Relaxed crystal structures

SiO2 (P3221), relaxed in LDA:
{"group": "P3_221", "cell": {"a": 4.864, "c": 5.362}, "sites": [["Si", "3a", 0.4646, 0, "2/3"], ["O", "6c", 0.4111, 0.2766, 0.7784]]}

SiO2 (I-42d), relaxed in LDA:
{"group": "I-42d", "cell": {"a": 9.418, "c": 4.442}, "sites": [["Si", "4a", 0, 0, 0], ["Si", "8d", 0.3508, 0.25, 0.125], ["O", "16e", 0.0633, 0.1234, 0.7867], ["O", "8d", 0.6785, 0.25, 0.125]]}
